Relaxed surfaces of Ca3Ag3Ga8 (Immm)

Miller indices refer to the conventional cell with roughly a = 4.4 Å, b = 9.8 Å, c = 13.0 Å. A slab's termination, or an adsorbate's site, needn't be the most stable one. Unless it was free, the lattice is the bulk crystal's, which may come from another functional.

A (123) slab (15 Ag, 15 Ca and 40 Ga atoms), relaxed in r2SCAN:
70
Lattice="8.3588 0 0 -3.6283 12.5662 0 0 0 26.7328" pbc="T T F"
Ga 0.382 8.555 7.588
Ga 8.316 0.011 7.699
Ga 0.463 11.024 7.818
Ca -0.608 5.564 7.918
Ag 5.848 0.454 8.105
Ga -0.61 2.423 8.102
Ca 2.737 1.313 8.229
Ga 2.691 4.478 8.16
Ca 3.335 9.731 8.193
Ag 5.25 3.451 8.386
Ga -2.07 8.311 8.396
Ag 4.656 6.291 8.526
Ga -2.018 10.9 8.606
Ga 2.01 6.882 8.735
Ga 1.111 3.26 9.95
Ga 1.487 11.581 10.164
Ga 5.075 1.615 10.457
Ca 0.364 8.827 10.647
Ag 7.002 3.87 10.662
Ga 3.609 7.671 10.678
Ca 8.051 0.399 10.842
Ga 0.684 5.704 10.759
Ag 6.341 6.701 10.848
Ag -2.723 9.57 10.945
Ga -0.974 11.663 11.017
Ca 3.859 4.5 11.057
Ga 2.579 1.687 11.363
Ga 3.056 10.085 11.485
Ga 6.204 2.358 12.664
Ga 2.193 6.537 12.658
Ga 6.188 4.975 13.101
Ag -0.368 7.093 13.22
Ca 1.406 12.104 13.181
Ga 4.64 10.927 13.286
Ca 0.773 3.668 13.366
Ga 1.637 8.974 13.447
Ag -1.041 9.951 13.366
Ag 1.915 0.242 13.513
Ga 3.718 2.36 13.632
Ca 4.872 7.797 13.551
Ga 7.713 0.798 14.075
Ga 3.701 4.978 14.068
Ga 3.222 9.817 15.248
Ga -1.032 5.648 15.37
Ca 6.046 2.835 15.676
Ga -1.108 8.239 15.716
Ag 0.641 10.331 15.788
Ag 3.565 0.634 15.885
Ca 1.854 6.937 15.89
Ga 0.863 1.631 15.974
Ag 2.904 3.465 16.071
Ca -2.446 11.075 16.086
Ga 2.669 12.23 16.055
Ga 4.831 5.721 16.276
Ga 4.79 8.32 16.568
Ga 0.436 4.075 16.783
Ga 7.896 0.453 17.997
Ga -0.064 9.001 18.126
Ag 5.25 1.044 18.207
Ag 4.656 3.885 18.347
Ga -0.011 11.591 18.337
Ca -1.191 6.022 18.504
Ca 2.943 10.171 18.54
Ga 7.215 2.857 18.572
Ga 2.157 4.912 18.63
Ag 4.058 6.882 18.628
Ca 2.155 1.772 18.815
Ga -2.544 8.877 18.915
Ga 1.59 7.325 19.034
Ga -2.464 11.346 19.145

A (132) slab (15 Ag, 15 Ca and 40 Ga atoms), relaxed in r2SCAN with the first 23 atoms held:
70
Lattice="8.3588 0 0 -0.7735 13.4048 0 0 0 26.8343" pbc="T T F"
Ga 1.892 3.393 11.256
Ga 0.701 5.711 11.291
Ca 4.28 1.34 11.398
Ag 3.86 9.41 11.38
Ga 6.444 9.937 11.823
Ga 4.818 11.958 12.072
Ca 6.157 6.737 12.345
Ga 7.496 1.516 12.617
Ga 5.871 3.538 12.866
Ag 0.096 4.064 13.309
Ca -0.324 12.135 13.291
Ga 3.254 7.764 13.399
Ga 2.064 10.082 13.433
Ag 1.814 1.719 13.553
Ga 0.791 6.761 13.674
Ga -0.4 9.079 13.708
Ca 3.179 4.708 13.816
Ag 2.759 12.779 13.798
Ga 5.343 13.305 14.24
Ga 4.491 1.922 14.49
Ca 5.056 10.106 14.762
Ga 6.395 4.885 15.034
Ga 4.77 6.906 15.284
Ca -0.654 13.328 7.719
Ga 0.803 8.29 7.873
Ga 7.357 10.077 8.03
Ga 5.492 1.045 8.432
Ca 1.998 5.376 8.455
Ga 4.348 3.28 8.613
Ag 1.56 10.83 8.56
Ga 1.872 2.311 8.74
Ga 2.303 13.4 8.731
Ag 3.231 8.359 8.861
Ca 4.654 11.369 8.892
Ag 5.122 5.958 9.106
Ga 7.625 6.601 9.202
Ga 5.9 8.527 9.577
Ca 7.278 3.347 9.811
Ga -0.552 11.547 10.237
Ga 6.95 0.198 10.451
Ag 1.22 0.702 10.871
Ca 0.781 8.784 10.938
Ga 4.347 4.342 10.999
Ga 3.189 6.654 11.069
Ag 2.165 11.775 11.182
Ca 7.71 2.094 15.618
Ag 7.326 7.392 15.655
Ga 1.767 0.066 15.861
Ag 0.715 5.057 15.934
Ga 2.172 11.127 15.883
Ga -0.339 10.202 16.027
Ca 2.04 8.069 16.135
Ga 6.903 12.533 16.135
Ag 2.45 2.726 16.288
Ga 5.073 3.255 16.684
Ga 3.424 5.228 16.972
Ca 4.689 0.107 17.22
Ga 5.411 8.363 17.464
Ga 3.556 10.187 17.95
Ag 6.043 10.892 17.999
Ca 6.49 5.474 18.247
Ag -0.411 8.513 18.208
Ga 1.338 1.205 18.271
Ga 0.656 3.62 18.367
Ga 6.733 2.321 18.545
Ag 1.236 6.15 18.514
Ca 0.79 11.479 18.66
Ga 6.682 13.368 18.679
Ga 3.756 7.023 18.847
Ga 1.927 8.668 19.305

A (011) slab (6 Ag, 6 Ca and 16 Ga atoms), relaxed in r2SCAN with the first 11 atoms held:
28
Lattice="4.2898 0 0 2.1449 8.0789 0 0 0 29.4269" pbc="T T F"
Ga 4.29 7.19 11.971
Ga 2.145 1.66 12.778
Ca 4.29 4.094 13.036
Ga 2.145 6.528 13.294
Ga 4.29 0.998 14.102
Ga 2.145 4.96 15.325
Ag 2.145 2.287 15.378
Ca 4.29 7.175 15.414
Ga 4.29 3.848 16.301
Ag 4.29 1.078 16.944
Ga 2.145 6.387 17.586
Ga 4.289 2.844 7.541
Ca 2.144 4.968 7.623
Ag 4.288 0.098 7.846
Ga 2.144 1.673 8.272
Ag 4.288 7.001 9.138
Ga 4.288 4.379 9.811
Ga 2.141 3.191 10.635
Ca 4.289 1.008 10.665
Ag 2.144 5.892 10.725
Ca 2.145 3.075 18.396
Ag 4.29 7.977 18.515
Ga 4.289 5.283 18.587
Ga 4.293 1.15 19.873
Ga 4.288 3.751 20.699
Ca 2.146 6.081 20.913
Ga 2.149 0.232 21.31
Ga 2.142 2.727 21.555

A (112) slab (24 Ag, 24 Ca and 64 Ga atoms), relaxed in r2SCAN:
112
Lattice="10.3284 0 0 4.4533 15.6513 0 0 0 28.4244" pbc="T T F"
Ga 5.11 6.689 7.802
Ca 7.868 2.232 7.879
Ag 5.033 4.012 7.885
Ca 4.886 9.994 7.917
Ga 12.508 14.561 7.921
Ga 0.725 2.364 8.225
Ga 8.085 10.161 8.28
Ag 7.388 5.369 8.541
Ag 4.401 13.213 8.576
Ga 9.918 0.212 8.976
Ga 9.741 4.439 9.034
Ga 6.912 7.987 8.997
Ga 6.757 12.251 9.016
Ga 2.936 2.987 9.125
Ga 3.003 7.317 9.057
Ga 10.367 15.129 9.058
Ca 10.074 7.67 9.16
Ga 10.315 10.799 9.159
Ca 7.159 15.491 9.157
Ag 5.395 1.934 9.837
Ga 1.729 5.206 9.898
Ag 12.746 9.744 9.877
Ga 9.109 13.007 9.855
Ga 7.778 0.646 10.531
Ca 12.222 12.883 10.475
Ca 4.831 5.133 10.585
Ga 4.816 8.499 10.587
Ag 7.71 3.545 10.9
Ag 4.748 11.382 10.869
Ga 7.687 6.474 11.027
Ga 4.749 14.345 11.044
Ca 10.592 2.101 11.316
Ca 7.616 9.911 11.325
Ga 3.328 2.011 11.531
Ga 10.674 9.825 11.546
Ag 10.048 5.171 11.801
Ag 7.095 13.013 11.771
Ga 2.217 4.229 12.443
Ga 9.492 7.724 12.409
Ga 9.581 12.06 12.416
Ga 6.575 15.569 12.414
Ca 2.397 7.451 12.489
Ca 9.797 15.289 12.468
Ga 5.552 2.879 12.581
Ga 12.924 10.705 12.566
Ga 13.049 15.033 12.627
Ga 5.678 7.223 12.656
Ag 8.094 1.904 13.288
Ag 5.151 9.754 13.28
Ga 4.43 5.136 13.546
Ga 11.803 12.96 13.505
Ca 7.513 5.01 13.818
Ca 4.568 12.842 13.815
Ga 10.43 0.618 14.026
Ga 7.498 8.461 14.036
Ag 10.378 3.468 14.221
Ag 7.439 11.321 14.204
Ga 10.319 6.327 14.389
Ga 7.386 14.17 14.399
Ca 2.92 1.947 14.61
Ca 10.303 9.779 14.607
Ga 6.014 1.828 14.92
Ga 3.058 9.653 14.879
Ag 2.337 5.035 15.144
Ag 9.722 12.885 15.136
Ga 12.138 7.566 15.769
Ga 12.264 11.91 15.843
Ga 9.221 15.406 15.798
Ga 4.893 4.084 15.858
Ca 5.091 7.338 15.935
Ga 8.235 2.729 16.009
Ga 8.325 7.065 16.015
Ga 5.271 10.56 15.981
Ga 5.366 14.871 16.011
Ca 12.472 15.151 15.956
Ag 7.768 9.617 16.624
Ag 10.721 1.775 16.653
Ga 7.142 4.964 16.879
Ga 4.16 12.777 16.893
Ca 10.2 4.877 17.1
Ca 7.224 12.687 17.108
Ga 2.739 0.443 17.38
Ga 10.13 8.314 17.397
Ag 10.107 11.243 17.525
Ag 2.74 3.406 17.555
Ga 2.672 6.29 17.838
Ca 12.986 9.656 17.839
Ca 5.595 1.905 17.95
Ga 10.039 14.142 17.893
Ag 5.07 5.044 18.548
Ga 5.759 9.583 18.526
Ga 8.707 1.782 18.569
Ag 12.422 12.855 18.588
Ga 7.502 3.99 19.265
Ca 7.742 7.119 19.265
Ga 4.552 11.802 19.299
Ca 4.782 14.949 19.267
Ga 0.731 2.538 19.409
Ga 10.905 6.802 19.427
Ga 4.485 7.471 19.368
Ga 8.075 10.35 19.39
Ga 7.899 14.577 19.448
Ga 11.903 15.311 19.367
Ag 3.087 1.576 19.848
Ag 10.428 9.42 19.883
Ga 9.732 4.628 20.144
Ga 6.763 12.424 20.199
Ga 5.308 0.228 20.503
Ca 2.602 4.795 20.508
Ag 12.783 10.777 20.539
Ca 9.948 12.557 20.546
Ga 2.378 8.1 20.622

A (130) slab (24 Ag, 24 Ca and 64 Ga atoms), relaxed in r2SCAN:
112
Lattice="10.3284 0 0 -4.8155 20.0876 0 0 0 25.4641" pbc="T T F"
Ga 3.044 0.124 8.19
Ga 8.559 7.001 8.167
Ga 0.688 10.071 8.17
Ag 5.378 12.044 8.23
Ag 3.239 13.763 8.197
Ga 6.155 17.134 8.172
Ag 7.435 2.282 8.354
Ga 0.323 5.567 8.523
Ga 2.557 8.319 8.465
Ga -2.068 15.665 8.493
Ga 0.148 18.553 8.548
Ca 10.275 0.049 8.745
Ca 2.452 3.08 8.711
Ca 5.518 6.874 8.692
Ca -2.406 10.033 8.748
Ca 0.132 13.127 8.766
Ca 3.092 16.961 8.768
Ga -0.557 3.199 9.001
Ga 4.672 9.739 8.986
Ga -2.878 13.265 8.988
Ga 2.276 19.89 9.003
Ga 2.726 11.373 9.215
Ga 5.429 14.823 9.214
Ga 5.081 1.412 9.261
Ga 7.746 4.76 9.284
Ag 0.325 7.862 9.898
Ag -2.093 17.965 9.879
Ag 2.636 6.034 10.071
Ag 5.076 4.123 10.164
Ag 0.152 16.198 10.158
Ag 2.374 14.444 10.675
Ga 8.152 7.513 10.82
Ga 0.064 10.375 10.827
Ga 2.469 0.364 10.851
Ga 5.754 17.643 10.853
Ga 0.65 2.237 11.121
Ga 5.897 8.842 11.095
Ga -1.768 12.259 11.089
Ga 3.507 18.99 11.112
Ca 7.663 2.109 11.404
Ca 5.238 12.16 11.37
Ca 2.824 9.042 11.533
Ca -0.229 5.155 11.573
Ca -2.647 15.242 11.554
Ca 0.428 19.134 11.589
Ga 4.426 2.012 11.689
Ga 6.984 5.246 11.694
Ga 2.025 12.016 11.658
Ga 4.64 15.341 11.67
Ga 2.638 3.856 11.822
Ga 4.756 6.535 11.799
Ga 0.136 13.857 11.917
Ga 2.423 16.76 11.929
Ag -2.392 10.008 12.33
Ag 0.008 0.011 12.396
Ag -0.05 8.165 12.732
Ag -2.455 18.245 12.732
Ag 2.303 6.312 13.068
Ag -0.113 16.402 13.134
Ga 5.4 9.65 13.535
Ga -2.641 12.554 13.547
Ga -0.327 2.467 13.642
Ga 3.068 19.875 13.665
Ga 5.655 1.077 13.77
Ga 8.213 4.311 13.775
Ga 3.184 11.069 13.794
Ga 5.798 14.394 13.806
Ca 2.54 1.168 13.891
Ca 7.395 7.276 13.875
Ca 0.142 11.168 13.91
Ca 4.999 17.369 13.931
Ca 4.976 4.214 14.06
Ca 2.585 14.251 14.094
Ga 1.661 4.086 14.343
Ga 4.317 7.42 14.352
Ga -0.737 14.152 14.375
Ga 1.927 17.568 14.369
Ga -0.158 5.959 14.613
Ga 2.069 8.768 14.611
Ga -2.569 16.036 14.637
Ga -0.329 18.898 14.644
Ag 5.449 11.966 14.789
Ag 7.563 2.2 15.3
Ag 7.672 10.212 15.306
Ag 10.002 0.289 15.393
Ag -0.412 8.446 15.585
Ag -2.83 18.549 15.566
Ga 4.893 1.563 16.18
Ga 7.558 4.911 16.203
Ga 5.097 15.038 16.249
Ga 2.394 11.588 16.25
Ga 2.867 3.124 16.463
Ga 5.547 6.521 16.462
Ga 0.373 13.145 16.476
Ga 3.151 16.672 16.478
Ca 2.364 6.274 16.719
Ca 4.731 9.45 16.696
Ca -2.637 13.283 16.698
Ca -0.099 16.377 16.716
Ca -0.142 3.243 16.753
Ca 2.306 19.537 16.772
Ga 1.988 0.756 16.941
Ga 7.676 7.857 16.916
Ga -0.437 10.745 16.971
Ga 5.266 18.091 16.999
Ag 5.204 4.041 17.11
Ag 2.446 14.366 17.234
Ga -0.734 6.199 17.274
Ga 1.669 9.276 17.293
Ag 4.584 12.647 17.267
Ga -3.193 16.339 17.294
Ga -0.736 19.409 17.298

A (013) slab (18 Ag, 18 Ca and 48 Ga atoms), relaxed in r2SCAN:
84
Lattice="4.2898 0 0 0 32.2611 0 0 0 26.7628" pbc="T T F"
Ca 0 32.187 7.724
Ca 2.145 5.353 7.787
Ca 0 21.604 7.899
Ga 0 3.129 8.07
Ga 2.145 19.373 8.285
Ga 2.145 1.974 8.749
Ga 0 7.387 8.71
Ga 2.145 8.745 8.782
Ga 0 18.24 8.816
Ga 2.145 23.632 8.784
Ag 2.145 29.405 8.829
Ag 0 13.138 8.913
Ga 0 24.986 8.865
Ag 2.145 11.432 9.497
Ag 0 27.686 9.529
Ga 0 15.792 9.755
Ga 2.145 31.896 9.888
Ga 0 5.081 9.964
Ga 2.145 14.338 10.036
Ga 2.145 21.359 10.086
Ag 0 9.659 10.187
Ga 0 30.434 10.237
Ag 2.145 25.912 10.253
Ga 2.145 3.803 10.788
Ga 0 20.018 10.911
Ca 2.145 17.618 10.997
Ca 0 1.516 11.088
Ca 2.145 6.998 11.447
Ca 0 23.216 11.56
Ca 0 12.498 11.747
Ca 2.145 28.717 11.797
Ga 2.145 10.2 12.004
Ga 0 26.405 12.046
Ga 0 15.906 12.462
Ag 0 4.358 12.565
Ga 2.145 32.083 12.583
Ga 2.145 14.466 12.737
Ag 2.145 20.519 12.666
Ga 0 9.024 12.81
Ga 2.145 25.219 12.88
Ga 0 30.645 12.897
Ag 2.145 2.536 13.381
Ag 0 18.666 13.381
Ga 0 6.688 13.866
Ga 2.145 12.114 13.883
Ga 2.145 22.867 14.026
Ga 0 28.308 13.953
Ag 2.145 16.813 14.097
Ag 0 0.713 14.198
Ga 2.145 5.25 14.18
Ga 0 21.426 14.301
Ga 0 10.927 14.717
Ga 2.145 27.133 14.759
Ca 2.145 8.616 14.966
Ca 0 24.834 15.015
Ca 0 14.117 15.202
Ca 2.145 30.335 15.316
Ca 0 3.556 15.675
Ca 2.145 19.714 15.766
Ga 0 17.315 15.852
Ga 2.145 1.269 15.975
Ga 0 6.898 16.526
Ag 2.145 11.421 16.51
Ag 0 27.674 16.576
Ga 2.145 15.974 16.677
Ga 2.145 22.995 16.727
Ga 0 32.252 16.799
Ga 2.145 5.436 16.875
Ga 0 21.54 17.008
Ag 0 9.647 17.234
Ag 2.145 25.901 17.266
Ag 0 24.194 17.85
Ag 2.145 7.927 17.934
Ga 0 12.347 17.898
Ga 0 19.093 17.947
Ga 2.145 3.098 18.014
Ga 2.145 13.7 17.979
Ga 2.145 28.588 17.981
Ga 0 29.946 18.053
Ga 2.145 17.96 18.477
Ga 0 1.943 18.693
Ca 0 15.729 18.864
Ca 0 5.145 19.039
Ca 2.145 31.98 18.976

A (012) slab (12 Ag, 12 Ca and 32 Ga atoms), relaxed in r2SCAN:
56
Lattice="4.2898 0 0 0 23.5258 0 0 0 25.2225" pbc="T T F"
Ga 2.145 4.604 7.588
Ag 0 19.926 7.785
Ca 2.145 12.235 7.936
Ga 2.145 15.704 8.346
Ga 0 22.681 8.431
Ga 0 3.654 8.524
Ca 0 6.855 8.589
Ga 0 10.131 8.573
Ga 0 14.39 8.588
Ga 2.145 21.302 8.623
Ag 2.145 18.392 8.678
Ca 2.145 1.371 8.934
Ga 2.145 9.124 9.502
Ag 0 16.798 9.742
Ga 0 12.326 10.158
Ag 2.145 4.448 10.286
Ca 0 19.958 10.695
Ga 0 0.11 10.903
Ga 2.145 7.008 11.023
Ga 2.145 11.231 11.184
Ga 2.145 22.146 11.229
Ag 0 2.778 11.263
Ca 2.145 14.483 11.34
Ga 2.145 17.737 11.35
Ga 0 5.595 11.598
Ca 0 9.056 11.808
Ag 2.145 1.094 12.36
Ga 0 16.765 12.416
Ga 2.145 20.005 12.807
Ag 0 12.15 12.863
Ca 2.145 4.187 13.414
Ga 2.145 7.649 13.624
Ga 0 19.033 13.872
Ca 0 22.287 13.883
Ga 0 2.013 14.039
Ag 2.145 10.465 13.96
Ga 0 14.624 13.993
Ga 0 6.235 14.199
Ga 2.145 13.134 14.32
Ca 2.145 16.812 14.527
Ag 0 8.796 14.937
Ga 2.145 0.918 15.065
Ag 2.145 19.972 15.481
Ga 0 4.12 15.721
Ca 0 11.873 16.288
Ag 0 18.377 16.544
Ga 2.145 3.113 16.649
Ca 2.145 6.389 16.634
Ga 0 15.468 16.6
Ga 2.145 22.379 16.635
Ga 2.145 9.59 16.699
Ga 2.145 14.089 16.792
Ga 0 21.066 16.876
Ca 0 1.009 17.286
Ag 2.145 16.844 17.437
Ga 0 8.64 17.635

A (100) slab (15 Ag, 15 Ca and 40 Ga atoms), relaxed in r2SCAN:
70
Lattice="9.8723 0 0 0 12.7912 0 0 0 23.5997" pbc="T T F"
Ga 3.591 4.049 7.316
Ga 6.281 4.049 7.316
Ga 3.591 8.742 7.316
Ga 6.281 8.742 7.316
Ga 2.709 1.547 7.391
Ga 7.164 1.547 7.391
Ca 0 3.936 7.422
Ca 0 8.855 7.422
Ga 2.709 11.244 7.391
Ga 7.164 11.244 7.391
Ca 0 0 7.569
Ag 4.936 0 7.735
Ag 2.299 6.396 7.655
Ag 7.574 6.396 7.655
Ca 4.936 6.396 9.535
Ga 1.299 2.138 9.563
Ga 8.573 2.138 9.563
Ga 2.226 4.558 9.607
Ga 7.646 4.558 9.607
Ag 0 6.396 9.622
Ga 2.226 8.233 9.607
Ga 7.646 8.233 9.607
Ga 1.299 10.653 9.563
Ga 8.573 10.653 9.563
Ca 4.936 2.471 9.689
Ca 4.936 10.32 9.689
Ag 2.858 0 9.82
Ag 7.014 0 9.82
Ca 0 0 11.8
Ag 4.936 0 11.8
Ga 2.667 1.901 11.8
Ga 7.205 1.901 11.8
Ca 0 3.898 11.8
Ga 3.645 4.351 11.8
Ga 6.227 4.351 11.8
Ag 1.934 6.396 11.8
Ag 7.939 6.396 11.8
Ga 3.645 8.44 11.8
Ga 6.227 8.44 11.8
Ca 0 8.893 11.8
Ga 2.667 10.89 11.8
Ga 7.205 10.89 11.8
Ag 2.858 0 13.78
Ag 7.014 0 13.78
Ca 4.936 2.471 13.911
Ca 4.936 10.32 13.911
Ga 1.299 2.138 14.036
Ga 8.573 2.138 14.036
Ga 2.226 4.558 13.992
Ga 7.646 4.558 13.992
Ag 0 6.396 13.977
Ga 2.226 8.233 13.992
Ga 7.646 8.233 13.992
Ga 1.299 10.653 14.036
Ga 8.573 10.653 14.036
Ca 4.936 6.396 14.064
Ag 4.936 0 15.865
Ag 2.299 6.396 15.945
Ag 7.574 6.396 15.945
Ca 0 0 16.03
Ga 2.709 1.547 16.209
Ga 7.164 1.547 16.209
Ca 0 3.936 16.178
Ca 0 8.855 16.178
Ga 2.709 11.244 16.209
Ga 7.164 11.244 16.209
Ga 3.591 4.049 16.284
Ga 6.281 4.049 16.284
Ga 3.591 8.742 16.284
Ga 6.281 8.742 16.284

A (130) slab (12 Ag, 12 Ca and 32 Ga atoms), relaxed in r2SCAN with the first 25 atoms held:
56
Lattice="10.3284 0 0 2.4077 10.0438 0 0 0 25.2001" pbc="T T F"
Ga 10.521 2.444 10.986
Ga 4.83 9.661 10.986
Ga 8.315 1.066 11.139
Ga 2.975 7.837 11.139
Ca 5.246 0.948 11.427
Ca 2.145 4.88 11.427
Ca 10.063 7.936 11.427
Ga 9.405 4.762 11.714
Ga 6.823 8.035 11.714
Ga 7.198 3.384 11.867
Ga 4.969 6.211 11.867
Ag 0.077 0.061 12.468
Ag 2.359 1.86 12.732
Ag 4.641 3.66 12.996
Ga 7.848 0.337 13.597
Ga 2.157 7.554 13.597
Ga 10.631 5.729 13.75
Ga 8.05 9.002 13.75
Ca 9.801 2.772 14.038
Ca 7.391 5.828 14.038
Ca 4.981 8.885 14.038
Ga 6.732 2.654 14.325
Ga 4.151 5.928 14.325
Ga 4.526 1.276 14.478
Ga 2.296 4.103 14.478
Ag 8.01 6.317 8.058
Ag 10.165 8.016 8.211
Ga 10.96 3.039 8.33
Ga 5.51 9.95 8.33
Ga 4.972 1.665 8.449
Ga 2.778 4.447 8.449
Ca 0.003 0.002 8.777
Ca 7.913 3.154 8.758
Ca 4.911 6.959 8.758
Ga 7.111 0.27 8.98
Ga 1.921 6.852 8.98
Ga 10.178 5.351 9.238
Ga 7.577 8.65 9.238
Ag 2.689 2.12 9.881
Ag 4.977 3.925 10.066
Ag 7.227 5.699 10.579
Ag 9.999 7.886 15.18
Ag 12.371 9.756 15.362
Ag 2.035 1.605 15.591
Ga 9.827 5.283 16.196
Ga 7.428 8.325 16.196
Ga 7.987 3.469 16.52
Ga 5.235 6.959 16.52
Ca 4.708 3.713 16.647
Ca 7.099 0.592 16.661
Ca 2.23 6.765 16.661
Ga 10.049 1.886 17.001
Ga 4.177 9.333 17.001
Ga 4.041 0.511 17.065
Ga 1.439 3.81 17.065
Ag 7.426 5.857 17.194

A (105) slab (15 Ag, 15 Ca and 40 Ga atoms), relaxed in r2SCAN with the first 24 atoms held:
70
Lattice="9.8723 0 0 -4.9362 12.4868 0 0 0 25.3548" pbc="T T F"
Ag 0 9.62 11.253
Ca 4.936 9.62 11.253
Ga 2.735 1.739 11.904
Ga 7.137 1.739 11.904
Ga 3.653 6.71 11.945
Ga 6.219 6.71 11.945
Ca 0 6.495 12.305
Ca 4.936 3.942 12.399
Ag -1.978 11.462 12.352
Ag 1.978 11.462 12.352
Ga -1.283 3.727 12.759
Ga 1.283 3.727 12.759
Ga -2.201 8.698 12.799
Ga 2.201 8.698 12.799
Ca 0 0.817 13.45
Ag 4.936 0.817 13.45
Ga 2.735 5.424 14.102
Ga 7.137 5.424 14.102
Ga -3.653 10.394 14.142
Ga 3.653 10.394 14.142
Ag 2.958 2.66 14.549
Ag 6.914 2.66 14.549
Ca 0 10.18 14.502
Ca 4.936 7.626 14.596
Ga -1.312 11.94 7.585
Ga 1.312 11.94 7.585
Ga -2.156 6.695 7.672
Ga 2.156 6.695 7.672
Ca 4.936 11.724 7.802
Ca 0 9.155 7.89
Ag 2.069 4.138 7.99
Ag 7.803 4.138 7.99
Ga 3.62 8.772 8.16
Ga 6.252 8.772 8.16
Ga 2.257 1.395 8.319
Ga 7.616 1.395 8.319
Ca 4.936 5.884 9.001
Ag 0 6.073 9.055
Ga -2.269 10.524 9.579
Ga 2.269 10.524 9.579
Ga 3.653 2.995 9.757
Ga 6.219 2.995 9.757
Ca 0 2.827 10.022
Ag -2.043 7.874 10.212
Ag 2.043 7.874 10.212
Ca 4.936 0.261 10.28
Ga 1.31 0.051 10.486
Ga 8.562 0.051 10.486
Ga 2.217 5.059 10.596
Ga 7.655 5.059 10.596
Ga -1.294 7.429 14.906
Ga 1.294 7.429 14.906
Ga -2.281 12.431 15.146
Ga 2.281 12.431 15.146
Ag 4.936 4.488 15.719
Ca 0 4.602 15.677
Ga -2.699 9.119 16.378
Ga 2.699 9.119 16.378
Ga 1.291 1.759 16.493
Ga 8.581 1.759 16.493
Ca 4.936 1.363 16.809
Ag 2.783 6.352 16.803
Ag 7.09 6.352 16.803
Ca 4.936 11.316 16.843
Ga 2.757 3.823 17.103
Ga 7.116 3.823 17.103
Ga -1.305 11.074 17.157
Ga 1.305 11.074 17.157
Ag 4.936 8.089 17.484
Ca 0 8.206 17.646

A (112) slab (12 Ag, 12 Ca and 32 Ga atoms), relaxed in r2SCAN with the first 21 atoms held:
56
Lattice="8.3588 0 0 3.6297 9.6696 0 0 0 28.2283" pbc="T T F"
Ag 3.398 1.497 11.865
Ga 0.814 1.943 12.389
Ga 5.194 3.554 12.522
Ca 2.202 4.883 12.537
Ga 7.568 6.212 12.551
Ga 3.589 7.823 12.685
Ag 9.364 8.27 13.208
Ga 5.104 5.944 13.556
Ca 6.28 8.781 13.848
Ga 7.793 0.331 14.016
Ag 5.117 1.269 14.212
Ga 2.44 2.207 14.408
Ca 7.583 3.427 14.576
Ga 8.758 6.263 14.869
Ag 4.499 3.938 15.216
Ga 1.915 4.384 15.74
Ga 6.295 5.995 15.873
Ca 3.302 7.325 15.888
Ga 8.669 8.654 15.902
Ga 1.06 0.595 16.036
Ag 6.835 1.042 16.559
Ga 3.867 7.107 7.846
Ag 6.358 6.095 7.897
Ca 9.047 8.113 7.896
Ga 6.404 1.458 8.225
Ag 5.913 8.78 8.557
Ga 3.987 0.993 9.045
Ga 11.651 9.284 8.976
Ga 6.567 3.754 9.122
Ga 2.566 5.351 9.114
Ca 1.091 2.444 9.152
Ag 8.432 5.712 9.838
Ga 4.086 3.405 9.972
Ca 5.23 6.294 10.589
Ga 10.459 7.505 10.583
Ag 7.7 8.461 10.878
Ga 4.947 9.459 11.039
Ca 6.465 0.987 11.292
Ga 7.634 3.806 11.513
Ga 6.231 8.407 16.884
Ca 3.78 1.552 17.111
Ga 8.934 2.745 17.359
Ag 6.163 3.759 17.567
Ga 3.386 4.702 17.852
Ca 8.583 5.91 17.915
Ga 9.769 8.784 18.467
Ag 5.45 6.494 18.55
Ca 0.81 0.06 19.253
Ga 2.967 6.865 19.33
Ga 7.296 8.396 19.263
Ga 6.289 1.551 19.377
Ga 2.257 2.842 19.439
Ag 8.011 3.436 19.821
Ga 3.89 1.013 20.187
Ca 4.859 4.085 20.497
Ga 10.046 5.052 20.474

A (010) slab (9 Ag, 9 Ca and 24 Ga atoms), relaxed in r2SCAN with the first 14 atoms held:
42
Lattice="4.2898 0 0 0 12.7912 0 0 0 28.5453" pbc="T T F"
Ga 2.145 2.084 12.446
Ga 2.145 10.707 12.446
Ag 0 6.396 13.141
Ga 2.145 4.596 13.364
Ga 2.145 8.196 13.364
Ga 0 1.8 13.898
Ga 0 10.991 13.898
Ag 2.145 0 14.121
Ga 0 4.311 14.816
Ga 0 8.48 14.816
Ag 0 0 16.099
Ca 2.145 2.504 16.099
Ca 2.145 6.396 16.099
Ca 2.145 10.288 16.099
Ga 0 3.958 7.747
Ga 0 8.833 7.747
Ga 0 1.552 8.373
Ga 0 11.239 8.373
Ag 2.145 0 8.455
Ga 2.145 4.748 8.887
Ga 2.145 8.044 8.887
Ag 0 6.396 9.124
Ga 2.145 2.244 9.815
Ga 2.145 10.547 9.815
Ca 0 0 11.203
Ca 0 3.914 11.218
Ag 2.145 6.396 11.171
Ca 0 8.877 11.218
Ga 0 4.29 17.343
Ga 0 8.501 17.343
Ag 2.145 0 18.13
Ga 0 1.831 18.326
Ga 0 10.961 18.326
Ga 2.145 4.435 18.765
Ga 2.145 8.357 18.765
Ag 0 6.396 18.905
Ga 2.145 2.048 19.976
Ga 2.145 10.743 19.976
Ag 2.145 6.396 20.696
Ca 0 0 20.832
Ca 0 4 20.977
Ca 0 8.791 20.977
